Relaxed surfaces of InN (P42/mnm)

Miller indices refer to the conventional cell with roughly a = 6.0 Å, c = 3.5 Å. A slab's termination, or an adsorbate's site, needn't be the most stable one. Unless it was free, the lattice is the bulk crystal's, which may come from another functional.

A (100) slab (12 In and 12 N atoms), relaxed in r2SCAN+rVV10:
24
Lattice="3.5449 0 0 0 6.0391 0 0 0 30.2915" pbc="T T F"
N 1.772 1.924 7.239
In 1.772 3.93 7.552
In 0 1.088 7.947
N 0 4.948 8.046
N 0 1.093 10.2
In 0 4.992 10.289
In 1.772 1.917 11.011
N 1.772 4.104 11.047
N 1.772 1.935 13.211
In 1.772 4.113 13.247
In 0 1.103 14.035
N 0 4.955 14.063
N 0 1.084 16.228
In 0 4.936 16.256
In 1.772 1.926 17.044
N 1.772 4.104 17.081
N 1.772 1.935 19.245
In 1.772 4.122 19.28
In 0 1.048 20.003
N 0 4.946 20.092
N 0 1.091 22.245
In 0 4.951 22.344
In 1.772 2.11 22.74
N 1.772 4.116 23.053
